Relaxed point defects in Na2ZnF4 (Pbca)

Each is one defect in a periodic cell, named by the atoms that it adds and removes. Nearby atoms may have rearranged, and its site needn't be the most stable one. Unless it was free, the lattice is the bulk crystal's, which may come from another functional.

Ca in place of one Na atom (CaF64Na31Zn16, charge +1), loosely relaxed in r2SCAN:
112
Lattice="0 11.4013 0 10.8978 5.7006 0 0 5.7006 -11.2484" pbc="T T T"
Zn 2.715 8.545 -11.246
Zn 8.19 14.245 -11.231
F 1.662 10.259 -10.785
F 7.1 10.252 -10.802
F 1.071 13.106 -10.805
F 6.522 13.107 -10.776
F 7.135 15.948 -10.779
F 1.642 15.962 -10.763
F 6.507 18.802 -10.793
F 1.044 7.384 -10.741
Na 5.422 8.95 -9.557
Na 0.002 9.038 -9.565
Na 8.127 11.814 -9.584
Na 2.811 17.502 -9.583
Na 10.863 20.307 -9.589
Na 2.753 11.818 -9.538
Na 5.426 14.658 -9.536
Na 8.194 17.529 -9.548
F 3.286 8.305 -9.367
F 10.286 11.129 -9.364
F 4.892 11.162 -9.364
F 3.287 14.024 -9.37
F 4.911 16.859 -9.365
F 10.33 16.907 -9.372
F 8.727 19.727 -9.364
F 8.807 13.967 -9.345
F 2.108 5.49 -7.534
F 0.576 8.291 -7.526
F 5.977 8.33 -7.506
F 2.144 11.177 -7.507
F 7.7 11.196 -7.497
F 6.025 14.007 -7.511
F 0.535 14.11 -7.506
F 7.629 16.891 -7.514
Na 2.749 8.996 -7.354
Na 5.498 11.809 -7.351
Na 0.015 11.864 -7.36
Na 2.707 14.656 -7.355
Na 8.14 14.699 -7.363
Na 8.113 8.939 -7.341
Ca 10.863 11.812 -7.338
Na 5.498 17.516 -7.35
F 3.746 7.408 -6.071
F 4.399 10.264 -6.081
F 9.844 10.28 -6.054
F 3.778 13.121 -6.084
F 9.281 13.099 -6.138
F 4.374 15.968 -6.122
F 9.861 15.971 -6.102
F 9.23 18.82 -6.077
Zn 2.765 5.684 -5.603
Zn 5.437 8.536 -5.615
Zn 0.014 8.625 -5.593
Zn 2.733 11.402 -5.635
Zn 8.115 11.388 -5.572
Zn 5.444 14.259 -5.637
Zn 8.171 17.101 -5.628
Zn 10.895 19.922 -5.602
F 0.989 6.779 -5.272
F 1.664 4 -5.194
F 6.489 6.818 -5.183
F 1.692 9.656 -5.178
F 7.122 9.665 -5.173
F 1.053 12.528 -5.186
F 6.498 12.534 -5.161
F 7.131 15.369 -5.198
Na 5.427 5.288 -3.888
Na 8.188 8.105 -3.896
Na 2.78 8.151 -3.87
Na 5.4 10.985 -3.899
Na 10.881 10.958 -3.857
Na 2.745 13.833 -3.903
Na 8.177 13.848 -3.878
Na 10.878 16.703 -3.889
F 3.273 11.626 -3.751
F 4.88 14.497 -3.757
F 8.736 17.311 -3.751
F 3.267 5.941 -3.726
F 4.901 8.777 -3.734
F 10.328 8.775 -3.738
F 8.755 11.654 -3.742
F 10.325 14.483 -3.738
F 2.143 3.073 -1.875
F 0.58 5.941 -1.881
F 6.016 5.946 -1.88
F 2.139 8.803 -1.876
F 7.632 8.77 -1.871
F 6.022 11.63 -1.889
F 0.588 11.655 -1.897
F 7.596 14.496 -1.879
Na 0.011 2.437 -1.71
Na 2.705 5.276 -1.696
Na 8.145 5.288 -1.715
Na 0.011 8.135 -1.708
Na 5.489 8.15 -1.695
Na 2.709 10.985 -1.722
Na 8.153 10.974 -1.712
Na 5.461 13.837 -1.713
F 4.379 3.981 -0.456
F 3.781 6.839 -0.453
F 4.387 9.692 -0.453
F 9.231 12.543 -0.467
F 9.238 6.815 -0.438
F 9.854 9.682 -0.438
F 3.774 12.526 -0.445
F 9.845 15.386 -0.442
Zn 0.002 5.711 -0.009
Zn 5.436 5.696 -0.007
Zn 2.726 8.554 -0.005
Zn 0.009 11.387 -0.038
Zn 5.468 11.389 -0.008
Zn 8.161 14.245 -0.004
